Relaxed point defects in Ga2Ge3Zn3N8 (P-4)

Each is one defect in a periodic cell, named by the atoms that it adds and removes. Nearby atoms may have rearranged, and its site needn't be the most stable one. Unless it was free, the lattice is the bulk crystal's, which may come from another functional.

One interstitial N atom (Ga10Ge15N41Zn15, charge +3), loosely relaxed in r2SCAN:
81
Lattice="0 4.5346 8.8111 9.0693 -4.5346 0 4.5346 9.0693 0" pbc="T T T"
Ga 6.785 -2.3 0.004
Ga 9.035 -0.051 0.002
Ga 6.819 2.24 0.003
N 3.345 -1.068 1.103
N 7.867 -1.125 1.104
N 1.161 1.007 1.121
N 5.777 1.023 1.092
N 10.248 1.078 1.084
N 3.395 2.747 1.128
N 12.37 3.424 1.119
N 7.837 3.457 1.088
N 3.381 3.898 1.107
N 10.269 5.586 1.103
N 5.773 5.652 1.103
Zn 9.053 -2.299 2.221
Ge 6.823 -0.069 2.218
Zn 8.991 2.313 2.234
Ge 6.809 4.536 2.204
Ge 11.319 4.521 2.217
Zn 4.547 6.821 2.212
Zn 9.073 6.776 2.21
Ge 6.807 9.027 2.224
Zn 4.799 1.997 2.481
Ge 2.009 4.83 2.488
N 5.672 -1.041 3.315
N 7.91 0.999 3.304
N 5.659 3.533 3.298
N 10.191 3.506 3.315
N 7.918 5.533 3.307
N 12.451 5.525 3.314
N 5.677 8.045 3.324
N 3.381 0.961 3.353
N 1.099 3.525 3.36
N 3.405 5.591 3.353
Zn 2.267 2.24 4.417
Zn 6.801 2.253 4.431
Ge 4.542 4.521 4.432
Ge 9.052 4.531 4.407
Zn 6.805 6.782 4.403
Zn 11.307 6.758 4.409
Ge 9.076 9 4.445
Ge 4.531 9.065 4.398
Ge 8.988 0.001 4.454
Zn 11.3 2.335 4.486
N 7.999 -1.15 5.505
N 5.538 1.122 5.495
N 10.054 1.135 5.505
N 3.53 3.366 5.485
N 8.029 3.39 5.492
N 10.069 5.642 5.515
N 5.546 5.666 5.499
N 3.529 7.931 5.514
N 8.055 7.879 5.518
N 5.535 10.205 5.5
Zn 2.248 4.463 6.521
Ge 4.541 2.246 6.601
Ge 9.004 2.255 6.58
Zn 6.792 4.526 6.606
Zn 11.33 4.522 6.599
Ge 4.543 6.798 6.577
Ge 9.066 6.761 6.619
Zn 6.844 9.065 6.555
Zn 11.297 9.053 6.625
Ge 4.526 11.365 6.554
N 7.977 1.186 7.713
N 5.616 3.3 7.705
N 10.135 3.289 7.704
N 3.484 5.687 7.665
N 7.993 5.706 7.727
N 5.624 7.832 7.704
N 10.129 7.831 7.722
N 3.456 10.294 7.683
N 7.99 10.269 7.706
N 5.599 12.388 7.701
Ga 2.02 6.443 8.54
Ga 4.815 9.307 8.549
Ga 4.562 4.493 8.806
Ga 11.333 6.808 8.804
Ga 13.531 9.002 8.805
Ga 9.065 9.058 8.81
Ga 6.852 11.382 8.791

One interstitial N atom (Ga10Ge15N41Zn15, charge -1), loosely relaxed in r2SCAN:
81
Lattice="0 4.5346 8.8111 9.0693 -4.5346 0 4.5346 9.0693 0" pbc="T T T"
Ga 4.528 0.026 0.015
Ga 9.071 0 0.004
Ga 6.801 2.28 0.002
Ga 6.832 6.806 0.003
N 0.708 1.347 0.653
N 7.815 -1.008 1.093
N 5.721 1.119 1.112
N 10.27 1.077 1.104
N 12.39 3.392 1.084
N 7.871 3.467 1.096
N 3.369 3.558 1.072
N 5.781 5.622 1.094
N 10.323 5.587 1.09
N 7.926 7.943 1.114
N 1.779 1.382 1.695
Zn 9.01 -2.202 2.246
Ge 6.789 0.045 2.213
Zn 4.479 2.284 2.214
Zn 9.074 2.273 2.209
Ge 6.815 4.538 2.211
Ge 11.376 4.504 2.19
Ge 2.28 4.553 2.211
Zn 4.565 6.79 2.204
Zn 9.141 6.766 2.22
Ge 6.995 8.972 2.375
N 5.732 -1.026 3.326
N 7.92 1.044 3.323
N 5.681 3.541 3.313
N 10.232 3.52 3.304
N 1.143 3.593 3.338
N 7.957 5.536 3.307
N 12.5 5.502 3.297
N 3.409 5.561 3.322
N 5.731 7.977 3.339
N 3.553 0.966 3.45
Zn 2.29 2.259 4.336
Ge 9.08 0.05 4.42
Zn 6.807 2.298 4.422
Ge 4.54 4.543 4.414
Ge 9.097 4.531 4.403
Zn 2.279 6.805 4.417
Zn 11.393 6.777 4.385
Ge 4.591 9.041 4.376
Zn 6.846 6.749 4.456
Ge 9.178 9.036 4.491
N 8.089 -1.145 5.484
N 5.598 1.159 5.547
N 10.089 1.173 5.528
N 3.531 3.393 5.501
N 8.075 3.415 5.498
N 5.552 5.666 5.529
N 10.101 5.695 5.472
N 3.559 7.928 5.486
N 8.101 7.903 5.528
N 5.585 10.195 5.463
Zn 11.373 4.561 6.549
Ge 4.552 2.282 6.611
Ge 9.08 2.297 6.629
Zn 2.275 4.548 6.615
Zn 6.813 4.527 6.618
Ge 4.544 6.809 6.611
Ge 9.088 6.771 6.617
Zn 11.339 9.036 6.581
Zn 6.837 9.069 6.585
Ge 4.573 11.317 6.556
N 7.911 1.227 7.615
N 10.165 3.437 7.646
N 5.606 3.345 7.731
N 3.454 5.769 7.725
N 7.99 5.75 7.723
N 10.16 7.839 7.713
N 5.629 7.878 7.702
N 3.485 10.29 7.674
N 8.017 10.275 7.71
N 5.633 12.357 7.683
Ga 13.49 8.996 8.683
Ga 6.827 2.276 8.808
Ga 11.336 6.757 8.798
Ga 2.263 6.869 8.802
Ga 4.568 9.113 8.795
Ga 9.095 9.065 8.806

One interstitial N atom (Ga10Ge15N41Zn15, charge -3), loosely relaxed in r2SCAN:
81
Lattice="0 4.5346 8.8111 9.0693 -4.5346 0 4.5346 9.0693 0" pbc="T T T"
Ga 6.795 -2.252 0.003
Ga 9.067 -0.041 0.016
Ga 11.3 2.217 0.005
Ga 4.458 0.112 0.082
Ga 2.333 2.192 0.068
N 3.214 3.758 0.99
N 7.891 -1.131 1.122
N 0.986 1.012 1.076
N 6.003 1.059 1.067
N 10.169 1.13 1.124
N 12.342 3.393 1.099
N 7.87 3.51 1.074
N 5.718 5.598 1.082
N 10.297 5.59 1.09
N 7.848 7.781 1.106
N 3.483 1.255 1.176
Ge 2.401 0.116 2.098
Zn 9.079 -2.298 2.216
Ge 6.859 -0.013 2.213
Zn 9.008 2.304 2.22
Ge 11.338 4.513 2.204
Ge 2.243 4.621 2.203
Ge 6.794 4.555 2.184
Zn 4.561 6.823 2.217
Zn 9.087 6.782 2.217
Zn 4.563 2.264 2.28
N 5.693 -1.005 3.321
N 7.934 1.018 3.345
N 1.147 3.549 3.312
N 5.678 3.537 3.302
N 10.2 3.518 3.317
N 7.935 5.516 3.315
N 12.434 5.534 3.313
N 3.385 5.587 3.346
N 5.709 8.089 3.256
N 3.315 0.914 3.635
Zn 6.829 6.854 4.343
Ge 4.574 9.075 4.347
Ge 9.069 0.008 4.406
Zn 2.262 2.299 4.431
Zn 6.786 2.267 4.415
Zn 11.333 2.286 4.444
Ge 9.062 4.52 4.416
Ge 4.538 4.559 4.405
Zn 11.329 6.788 4.392
Ge 9.09 9.045 4.485
N 5.607 5.694 5.444
N 8.049 -1.14 5.477
N 5.584 1.145 5.549
N 10.052 1.151 5.497
N 3.557 3.399 5.494
N 8.051 3.385 5.511
N 10.103 5.643 5.495
N 8.094 7.849 5.543
N 3.552 7.97 5.455
N 5.517 10.221 5.497
Ge 4.547 6.807 6.527
Zn 6.809 9.056 6.537
Ge 4.552 2.29 6.615
Ge 9.062 2.26 6.629
Zn 2.242 4.509 6.564
Zn 6.781 4.54 6.614
Zn 11.347 4.481 6.611
Ge 9.097 6.746 6.614
Zn 11.338 9.049 6.601
Ge 4.506 11.333 6.578
N 3.423 5.753 7.451
N 7.949 1.201 7.689
N 10.15 3.297 7.725
N 5.593 3.358 7.744
N 8.025 5.709 7.701
N 10.149 7.842 7.708
N 5.618 7.857 7.683
N 3.427 10.299 7.669
N 7.991 10.257 7.66
N 5.584 12.373 7.689
Ga 6.851 6.816 8.779
Ga 13.531 9.029 8.803
Ga 4.523 9.09 8.772
Ga 9.08 9.087 8.784
Ga 6.79 11.299 8.789

One interstitial N atom (Ga10Ge15N41Zn15, charge +2, atomic moments summing to 0.8 μB), loosely relaxed in r2SCAN:
81
Lattice="0 4.5346 8.8111 9.0693 -4.5346 0 4.5346 9.0693 0" pbc="T T T"
N 1.242 1.022 1.035
N 3.348 -1.089 1.081
N 7.884 -1.085 1.092
N 5.762 1.058 1.085
N 10.292 1.11 1.064
N 12.405 3.447 1.072
N 3.362 3.459 1.073
N 7.863 3.455 1.076
N 5.758 5.607 1.077
N 10.285 5.591 1.079
Zn 8.857 -2.549 1.941
Ge 2.464 4.724 2.039
Ge 6.8 -0.019 2.191
Zn 4.569 2.255 2.193
Zn 9.069 2.289 2.181
Ge 6.818 4.535 2.188
Ge 11.304 4.481 2.182
Zn 4.587 6.837 2.172
Zn 9.084 6.781 2.191
Ge 6.831 9.04 2.188
N 5.72 -1.051 3.295
N 3.468 0.951 3.278
N 7.909 1.04 3.28
N 1.143 2.687 3.279
N 5.677 3.532 3.28
N 10.199 3.497 3.303
N 1.168 3.888 3.319
N 7.942 5.537 3.29
N 12.437 5.478 3.297
N 3.436 5.588 3.318
N 5.703 8.058 3.298
Zn 6.779 2.316 4.403
Zn 11.339 2.289 4.41
Ge 4.567 4.53 4.395
Ge 9.07 4.532 4.392
Zn 6.824 6.784 4.383
Zn 11.356 6.76 4.389
Ge 4.543 9.032 4.386
Ge 9.132 9.013 4.398
Ge 8.896 0.192 4.565
Zn 2.505 1.97 4.625
N 8.064 -1.153 5.49
N 5.569 1.135 5.483
N 10.085 1.189 5.539
N 3.538 3.381 5.483
N 8.064 3.396 5.496
N 5.557 5.671 5.484
N 10.094 5.66 5.485
N 3.538 7.918 5.495
N 8.082 7.906 5.481
N 5.546 10.165 5.516
Ge 4.571 2.259 6.604
Ge 9.069 2.321 6.638
Zn 2.288 4.53 6.593
Zn 6.806 4.54 6.592
Zn 11.352 4.535 6.579
Ge 4.548 6.786 6.587
Ge 9.08 6.778 6.584
Zn 6.839 9.006 6.618
Zn 11.318 9.072 6.628
Ge 4.557 11.326 6.592
N 8.007 1.211 7.706
N 5.625 3.326 7.699
N 10.17 3.343 7.726
N 3.474 5.737 7.698
N 8.009 5.731 7.703
N 5.63 7.834 7.694
N 10.142 7.854 7.687
N 3.476 10.274 7.687
N 8.008 10.269 7.685
N 5.64 12.375 7.676
Ga 11.356 6.829 8.746
Ga 4.548 13.557 8.75
Ga 6.786 2.258 8.786
Ga 4.547 4.529 8.8
Ga 9.084 4.54 8.795
Ga 2.289 6.794 8.785
Ga 6.821 6.783 8.801
Ga 4.589 9.067 8.755
Ga 9.071 9.06 8.794
Ga 6.83 11.324 8.793

One interstitial N atom (Ga10Ge15N41Zn15, charge -2, atomic moments summing to 0.8 μB), relaxed in r2SCAN:
81
Lattice="0 4.5346 8.8111 9.0693 -4.5346 0 4.5346 9.0693 0" pbc="T T T"
Ga 6.801 -2.257 0.003
Ga 9.065 -0.016 0.008
Ga 4.488 0.046 0.08
Ga 2.294 2.231 0.073
N 7.883 -1.105 1.11
N 0.996 1.02 1.061
N 5.95 1.093 1.103
N 10.201 1.121 1.115
N 12.354 3.402 1.098
N 7.874 3.508 1.081
N 3.27 3.691 1.062
N 5.718 5.593 1.089
N 10.301 5.592 1.092
N 7.841 7.759 1.098
N 3.454 1.187 1.162
Ge 2.345 0.049 2.088
Zn 9.07 -2.287 2.212
Ge 6.859 0 2.217
Zn 4.552 2.299 2.224
Zn 9.024 2.301 2.217
Ge 11.341 4.513 2.205
Ge 2.247 4.618 2.216
Ge 6.798 4.552 2.193
Zn 4.556 6.815 2.216
Zn 9.087 6.769 2.222
N 5.694 -1.003 3.308
N 7.945 1.02 3.344
N 1.148 3.544 3.311
N 5.678 3.536 3.308
N 10.205 3.52 3.318
N 7.93 5.52 3.324
N 12.445 5.533 3.313
N 3.387 5.587 3.349
N 5.706 8.083 3.27
N 3.366 0.969 3.51
Ge 9.076 0.007 4.412
Zn 2.268 2.289 4.42
Zn 6.799 2.274 4.414
Zn 11.332 2.286 4.443
Ge 9.065 4.523 4.415
Ge 4.537 4.556 4.408
Zn 6.819 6.836 4.361
Zn 11.332 6.792 4.388
Ge 4.565 9.069 4.361
Ge 9.099 9.06 4.448
N 8.053 -1.145 5.479
N 5.578 1.15 5.529
N 10.064 1.148 5.508
N 3.547 3.4 5.498
N 8.058 3.39 5.516
N 5.583 5.695 5.469
N 10.094 5.659 5.492
N 8.087 7.887 5.512
N 3.547 7.958 5.474
N 5.534 10.215 5.49
Ge 4.549 2.283 6.61
Ge 9.066 2.263 6.627
Zn 2.247 4.51 6.583
Zn 6.786 4.542 6.61
Zn 11.338 4.499 6.601
Ge 4.538 6.806 6.563
Ge 9.086 6.774 6.599
Zn 6.805 9.05 6.555
Zn 11.335 9.053 6.589
Ge 4.513 11.325 6.576
N 3.418 5.747 7.534
N 7.95 1.203 7.684
N 5.601 3.349 7.737
N 10.148 3.315 7.727
N 8.013 5.732 7.697
N 5.612 7.86 7.7
N 10.147 7.85 7.702
N 3.432 10.29 7.676
N 7.995 10.25 7.659
N 5.586 12.366 7.689
Ga 6.846 6.822 8.792
Ga 11.306 6.769 8.807
Ga 13.53 9.027 8.784
Ga 4.519 9.093 8.783
Ga 9.083 9.087 8.789
Ga 6.783 11.276 8.777

One interstitial Ga atom (Ga11Ge15N40Zn15, charge +3), relaxed in r2SCAN:
81
Lattice="0 4.5346 8.8111 9.0693 -4.5346 0 4.5346 9.0693 0" pbc="T T T"
N 1.188 1.074 1.047
N 5.732 1.072 1.047
N 10.276 1.055 1.049
N 3.317 3.437 1.045
N 12.378 3.453 1.048
N 3.31 -1.088 1.058
N 7.85 -1.077 1.059
N 7.849 3.425 1.064
N 5.716 5.6 1.073
N 10.27 5.588 1.056
Ga 4.527 2.258 1.882
Ge 6.813 4.535 2.128
Zn 4.523 6.831 2.146
Zn 9.044 6.752 2.134
Ge 6.753 9.043 2.125
Zn 9.043 -2.284 2.159
Ge 6.805 -0.037 2.174
Zn 9.076 2.248 2.162
Ge 2.243 4.546 2.169
Ge 11.328 4.518 2.168
N 5.692 -1.088 3.242
N 3.451 0.973 3.201
N 5.591 3.525 3.212
N 7.923 0.98 3.254
N 1.121 3.531 3.252
N 10.184 3.521 3.259
N 7.89 5.517 3.269
N 12.466 5.52 3.261
N 3.349 5.593 3.25
N 5.684 8.061 3.275
Zn 4.495 2.255 4.238
Zn 6.789 6.787 4.345
Ge 9.056 -0.011 4.376
Zn 6.972 2.234 4.391
Zn 2.042 2.269 4.395
Zn 11.281 2.296 4.378
Ge 9.065 4.535 4.357
Ge 4.492 4.724 4.384
Zn 11.362 6.747 4.372
Ge 9.085 8.853 4.376
Ge 4.51 9.043 4.364
N 8.052 -1.161 5.453
N 5.502 1.103 5.48
N 10.057 1.14 5.458
N 3.536 3.408 5.494
N 8.055 3.409 5.474
N 5.555 5.707 5.491
N 10.071 5.666 5.451
N 3.508 7.91 5.461
N 8.023 7.869 5.486
N 5.515 10.165 5.491
Ge 9.056 2.264 6.57
Zn 2.21 4.549 6.586
Zn 6.794 4.526 6.569
Zn 11.322 4.525 6.551
Ge 4.516 6.824 6.583
Ge 9.072 6.754 6.58
Zn 6.79 9.046 6.572
Zn 11.361 9.023 6.59
Ge 4.508 11.324 6.574
Ge 4.522 2.24 6.729
N 7.975 1.206 7.665
N 5.624 3.325 7.71
N 10.132 3.323 7.664
N 3.449 5.733 7.67
N 7.985 5.715 7.677
N 10.132 7.844 7.664
N 5.598 7.852 7.697
N 7.957 10.237 7.723
N 3.434 10.266 7.669
N 5.595 12.378 7.671
Ga 2.216 6.78 8.729
Ga 6.83 6.798 8.734
Ga 4.533 9.103 8.737
Ga 9.04 -0.012 8.76
Ga 6.813 2.242 8.799
Ga 4.499 4.505 8.753
Ga 9.063 4.518 8.771
Ga 11.326 6.793 8.77
Ga 9.077 9.026 8.793
Ga 6.763 11.328 8.786

One interstitial Ga atom (Ga11Ge15N40Zn15, charge +1), loosely relaxed in r2SCAN:
81
Lattice="0 4.5346 8.8111 9.0693 -4.5346 0 4.5346 9.0693 0" pbc="T T T"
Ga 9.058 -0.034 0.009
N 5.791 1.035 1.019
N 1.08 1.06 1.01
N 3.284 3.545 0.999
N 7.854 7.904 1.028
N 7.838 -1.1 1.09
N 10.255 1.066 1.09
N 12.367 3.433 1.063
N 7.855 3.461 1.073
N 5.73 5.607 1.073
N 10.277 5.595 1.054
Ga 4.068 1.824 1.499
Ge 2.347 0.1 2.056
Zn 9.047 -2.29 2.175
Ge 6.79 -0.028 2.193
Zn 9.065 2.271 2.174
Ge 11.331 4.523 2.169
Ge 2.27 4.561 2.193
Ge 6.811 4.553 2.162
Zn 4.563 6.848 2.163
Zn 9.06 6.771 2.15
N 5.727 8.113 3.211
N 5.665 -1.057 3.285
N 7.924 0.993 3.267
N 1.144 3.522 3.274
N 10.192 3.531 3.274
N 12.456 5.524 3.274
N 3.391 5.597 3.28
N 7.924 5.551 3.278
N 5.751 3.654 3.414
N 3.3 0.848 3.616
Zn 4.568 2.252 3.779
Zn 6.795 6.84 4.323
Ge 4.55 9.048 4.334
Ge 9.061 -0.01 4.37
Zn 6.974 2.264 4.423
Zn 11.31 2.298 4.381
Ge 9.073 4.554 4.37
Ge 4.55 4.724 4.428
Zn 11.352 6.759 4.372
Zn 2.096 2.27 4.466
Ge 9.074 8.851 4.506
N 5.531 1.138 5.432
N 3.584 3.382 5.414
N 8.044 -1.148 5.452
N 10.061 1.145 5.453
N 8.083 3.428 5.497
N 10.091 5.665 5.476
N 5.585 5.763 5.523
N 3.527 7.932 5.451
N 5.485 10.171 5.515
N 8.031 7.803 5.577
Zn 2.227 4.514 6.535
Ge 4.535 2.24 6.605
Ge 9.059 2.264 6.573
Zn 6.802 4.546 6.58
Zn 11.339 4.519 6.563
Ge 9.084 6.715 6.634
Ge 4.519 6.848 6.591
Zn 6.777 9.037 6.57
Zn 11.337 9.041 6.573
Ge 4.484 11.323 6.573
N 7.96 1.204 7.648
N 3.425 5.728 7.611
N 5.621 3.304 7.658
N 10.121 3.332 7.665
N 7.996 5.698 7.729
N 10.14 7.845 7.684
N 5.589 7.863 7.727
N 7.979 10.248 7.66
N 3.42 10.282 7.68
N 5.588 12.375 7.655
Ga 4.484 4.454 8.712
Ga 2.167 6.756 8.73
Ga 6.803 2.252 8.783
Ga 6.826 6.809 8.773
Ga 11.312 6.781 8.798
Ga 13.54 9.035 8.751
Ga 4.529 9.12 8.767
Ga 9.07 9.058 8.777
Ga 6.771 11.304 8.756

One interstitial Ga atom (Ga11Ge15N40Zn15, charge +2, atomic moments summing to 0.7 μB), relaxed in r2SCAN:
81
Lattice="0 4.5346 8.8111 9.0693 -4.5346 0 4.5346 9.0693 0" pbc="T T T"
N 3.305 -1.089 1.05
N 1.177 1.067 1.041
N 5.727 1.073 1.043
N 3.309 3.444 1.035
N 12.375 3.451 1.045
N 7.849 -1.079 1.065
N 10.273 1.054 1.053
N 7.855 3.432 1.06
N 5.718 5.606 1.067
N 10.272 5.589 1.052
Ga 4.517 2.261 1.899
Ge 6.824 4.55 2.128
Zn 4.512 6.819 2.144
Zn 9.05 6.764 2.127
Ge 6.741 9.033 2.125
Zn 9.044 -2.288 2.161
Ge 6.799 -0.03 2.175
Zn 9.074 2.251 2.16
Ge 2.241 4.539 2.174
Ge 11.326 4.518 2.165
N 5.693 -1.089 3.243
N 3.417 0.956 3.216
N 5.621 3.557 3.224
N 7.928 0.982 3.253
N 1.12 3.521 3.256
N 10.184 3.523 3.26
N 7.908 5.536 3.266
N 12.463 5.517 3.261
N 3.342 5.593 3.253
N 5.666 8.044 3.271
Zn 4.534 2.249 4.226
Zn 6.788 6.786 4.347
Ge 9.058 -0.014 4.373
Zn 6.98 2.25 4.378
Zn 2.077 2.252 4.382
Zn 11.28 2.295 4.378
Ge 9.069 4.543 4.357
Ge 4.497 4.722 4.384
Zn 11.362 6.75 4.37
Ge 9.075 8.854 4.378
Ge 4.508 9.038 4.363
N 8.052 -1.161 5.452
N 5.51 1.096 5.493
N 10.055 1.138 5.459
N 3.538 3.397 5.491
N 8.06 3.417 5.476
N 5.554 5.714 5.501
N 10.078 5.667 5.457
N 3.504 7.91 5.466
N 8.023 7.858 5.495
N 5.513 10.166 5.484
Ge 9.055 2.265 6.57
Zn 2.216 4.543 6.578
Zn 6.791 4.529 6.572
Zn 11.322 4.523 6.56
Ge 4.515 6.826 6.59
Ge 9.073 6.75 6.585
Zn 6.79 9.047 6.567
Zn 11.36 9.024 6.586
Ge 4.509 11.319 6.568
Ge 4.525 2.239 6.727
N 7.973 1.206 7.664
N 5.624 3.329 7.714
N 10.127 3.324 7.668
N 3.44 5.735 7.669
N 7.985 5.715 7.684
N 10.137 7.84 7.665
N 5.598 7.859 7.698
N 7.957 10.234 7.721
N 3.435 10.268 7.669
N 5.592 12.379 7.664
Ga 2.211 6.778 8.734
Ga 6.825 6.801 8.739
Ga 4.532 9.103 8.741
Ga 6.813 2.247 8.797
Ga 4.496 4.511 8.752
Ga 9.06 4.517 8.778
Ga 11.324 6.787 8.772
Ga 9.08 9.027 8.787
Ga 13.571 9.053 8.754
Ga 6.762 11.328 8.777

One interstitial Ge atom (Ga10Ge16N40Zn15, charge +4), loosely relaxed in r2SCAN:
81
Lattice="0 4.5346 8.8111 9.0693 -4.5346 0 4.5346 9.0693 0" pbc="T T T"
Ga 4.547 -0.012 0.03
Ga 6.799 2.286 0.01
Ga 11.322 2.271 0.023
Ga 4.555 4.51 0.022
Ga 9.06 4.539 0
Ga 6.824 6.784 0.021
N 3.334 -1.094 1.106
N 7.808 -1.011 1.054
N 1.264 1.005 1.056
N 5.743 1.093 1.102
N 10.271 1.079 1.127
N 3.327 3.439 1.109
N 7.865 3.473 1.092
N 12.402 3.46 1.115
N 5.749 5.598 1.092
N 10.28 5.625 1.099
Zn 9.092 -2.246 1.581
Ge 6.787 0.046 2.213
Zn 4.562 2.272 2.208
Zn 9.08 2.324 2.185
Ge 2.301 4.548 2.167
Ge 6.81 4.535 2.211
Ge 11.303 4.521 2.168
Zn 4.525 6.745 2.176
Zn 9.055 6.791 2.205
Ge 6.821 9.018 2.216
N 5.672 -0.984 3.292
N 3.405 0.981 3.288
N 7.906 1.094 3.295
N 5.668 3.541 3.306
N 10.244 3.543 3.329
N 3.363 5.526 3.321
N 7.952 5.525 3.31
N 5.701 7.967 3.291
N 1.11 3.586 3.404
N 12.484 5.47 3.412
Ge 9.062 -2.275 4.072
Ge 4.541 0.004 4.414
Ge 9.059 0.289 4.446
Zn 2.562 2.266 4.432
Zn 6.765 2.323 4.426
Zn 11.335 2.261 4.395
Ge 9.052 4.509 4.418
Ge 4.559 4.558 4.404
Zn 6.854 6.748 4.42
Zn 11.033 6.793 4.443
Ge 4.54 8.767 4.442
N 8.162 -1.204 5.369
N 5.434 10.259 5.361
N 5.543 1.154 5.496
N 3.561 3.44 5.538
N 8.054 3.385 5.522
N 5.561 5.683 5.499
N 8.072 7.922 5.489
N 10.111 1.214 5.584
N 10.043 5.624 5.566
N 3.489 7.842 5.582
Ge 4.551 2.283 6.621
Zn 2.286 4.538 6.625
Zn 6.799 4.541 6.603
Zn 11.323 4.509 6.636
Ge 4.561 6.739 6.648
Ge 9.048 6.803 6.627
Zn 6.879 9.01 6.649
Zn 11.266 9.118 6.645
Ge 9.059 2.32 6.662
Ge 4.531 11.313 6.738
N 7.991 1.191 7.715
N 5.609 3.34 7.713
N 3.48 5.709 7.737
N 7.968 5.765 7.715
N 5.612 7.878 7.692
N 10.158 7.855 7.712
N 3.441 10.253 7.744
N 7.989 10.284 7.695
N 5.63 12.385 7.714
N 10.137 3.331 7.783
Ga 6.754 2.272 8.777
Ga 9.064 4.612 8.787
Ga 2.327 6.79 8.784
Ga 4.526 13.559 8.791

One interstitial Ge atom (Ga10Ge16N40Zn15, charge +2), loosely relaxed in r2SCAN:
81
Lattice="0 4.5346 8.8111 9.0693 -4.5346 0 4.5346 9.0693 0" pbc="T T T"
Ga 9.06 -0.022 0.005
N 5.806 1.056 1.013
N 3.308 3.551 0.996
N 7.842 -1.094 1.084
N 1.14 1.058 1.051
N 10.268 1.067 1.083
N 12.377 3.45 1.063
N 7.863 3.466 1.073
N 5.737 5.62 1.077
N 10.279 5.601 1.058
N 7.851 7.943 1.052
Ge 4.077 1.824 1.458
Ge 2.257 -0.006 2.132
Zn 9.048 -2.285 2.182
Ge 6.805 -0.03 2.199
Zn 9.072 2.275 2.172
Ge 11.332 4.528 2.173
Ge 2.265 4.568 2.199
Ge 6.812 4.553 2.158
Zn 4.533 6.829 2.162
Zn 9.062 6.766 2.153
N 5.667 -1.056 3.273
N 7.93 0.997 3.265
N 1.143 3.523 3.269
N 10.196 3.533 3.273
N 7.921 5.548 3.279
N 12.461 5.527 3.276
N 3.385 5.592 3.285
N 5.681 8.057 3.267
N 5.739 3.645 3.399
N 3.272 0.826 3.559
Zn 4.55 2.243 3.77
Ge 9.064 -0.005 4.371
Zn 6.971 2.27 4.409
Zn 11.306 2.301 4.381
Ge 9.078 4.553 4.37
Ge 4.545 4.714 4.426
Zn 6.8 6.803 4.359
Zn 11.355 6.763 4.374
Ge 4.522 9.049 4.364
Zn 2.084 2.271 4.461
Ge 9.069 8.839 4.484
N 8.046 -1.141 5.45
N 5.509 1.137 5.403
N 3.575 3.369 5.404
N 10.065 1.146 5.454
N 8.081 3.425 5.491
N 5.572 5.742 5.535
N 10.092 5.669 5.472
N 3.513 7.926 5.47
N 5.485 10.174 5.518
N 8.027 7.815 5.574
Zn 2.227 4.512 6.528
Zn 6.804 -0.021 6.568
Ge 4.529 2.232 6.595
Ge 9.058 2.265 6.567
Zn 6.812 4.54 6.58
Zn 11.336 4.53 6.569
Ge 9.09 6.726 6.628
Ge 4.522 6.847 6.593
Zn 6.778 9.046 6.575
Ge 4.487 11.337 6.576
N 5.625 3.291 7.649
N 3.433 5.724 7.625
N 7.973 1.204 7.658
N 10.116 3.336 7.666
N 8 5.703 7.72
N 5.592 7.865 7.725
N 10.143 7.855 7.679
N 3.425 10.291 7.682
N 7.979 10.258 7.67
N 5.597 12.384 7.661
Ga 4.493 4.428 8.688
Ga 2.154 6.758 8.702
Ga 6.808 2.248 8.785
Ga 6.85 6.829 8.757
Ga 11.318 6.798 8.795
Ga 13.561 9.044 8.759
Ga 4.55 9.142 8.753
Ga 9.077 9.064 8.778
Ga 6.777 11.319 8.761

One interstitial Ge atom (Ga10Ge16N40Zn15, charge +3, atomic moments summing to 0.7 μB), loosely relaxed in r2SCAN:
81
Lattice="0 4.5346 8.8111 9.0693 -4.5346 0 4.5346 9.0693 0" pbc="T T T"
N 1.152 1.056 1.044
N 7.838 7.951 1.045
N 7.844 -1.082 1.069
N 5.763 1.055 1.052
N 10.284 1.057 1.074
N 3.315 3.471 1.061
N 7.859 3.453 1.076
N 12.377 3.453 1.054
N 5.731 5.616 1.08
N 10.279 5.599 1.055
Ge 4.149 1.849 1.617
Zn 9.06 6.762 2.136
Ge 6.706 8.987 2.1
Zn 9.044 -2.283 2.172
Ge 6.824 -0.043 2.206
Zn 9.08 2.269 2.17
Ge 11.33 4.526 2.169
Ge 2.247 4.565 2.218
Ge 6.821 4.556 2.152
Zn 4.508 6.817 2.151
N 5.681 -1.073 3.256
N 3.369 0.908 3.292
N 7.936 0.992 3.267
N 1.126 3.522 3.271
N 10.194 3.534 3.269
N 12.465 5.526 3.267
N 3.368 5.597 3.286
N 7.924 5.55 3.273
N 5.666 8.037 3.287
N 5.726 3.655 3.372
Zn 4.573 2.295 3.962
Ge 9.059 -0.009 4.387
Zn 2.081 2.279 4.432
Zn 7.003 2.283 4.393
Zn 11.291 2.309 4.388
Ge 9.079 4.556 4.367
Ge 4.543 4.745 4.419
Zn 6.806 6.786 4.362
Zn 11.36 6.752 4.379
Ge 9.091 8.852 4.425
Ge 4.507 9.048 4.369
N 5.499 1.138 5.405
N 3.574 3.375 5.42
N 8.045 -1.156 5.46
N 10.062 1.145 5.459
N 8.084 3.433 5.497
N 5.572 5.747 5.539
N 10.081 5.678 5.473
N 3.506 7.928 5.476
N 8.025 7.864 5.52
N 5.512 10.169 5.494
Zn 2.221 4.517 6.532
Ge 4.525 2.232 6.636
Ge 9.061 2.269 6.572
Zn 6.807 4.539 6.582
Zn 11.325 4.534 6.57
Ge 4.516 6.849 6.596
Ge 9.075 6.752 6.606
Zn 6.778 9.045 6.58
Zn 11.341 9.041 6.573
Ge 4.5 11.32 6.576
N 3.432 5.723 7.629
N 7.968 1.209 7.654
N 5.62 3.302 7.669
N 10.125 3.332 7.677
N 7.987 5.722 7.712
N 5.59 7.862 7.726
N 10.138 7.854 7.672
N 7.976 10.245 7.685
N 3.438 10.267 7.689
N 5.598 12.38 7.656
Ga 4.474 4.448 8.687
Ga 2.176 6.75 8.703
Ga 13.554 9.045 8.742
Ga 6.808 2.248 8.787
Ga 9.064 4.523 8.801
Ga 6.837 6.83 8.76
Ga 11.323 6.796 8.781
Ga 4.551 9.117 8.767
Ga 9.08 9.05 8.788
Ga 6.767 11.308 8.753
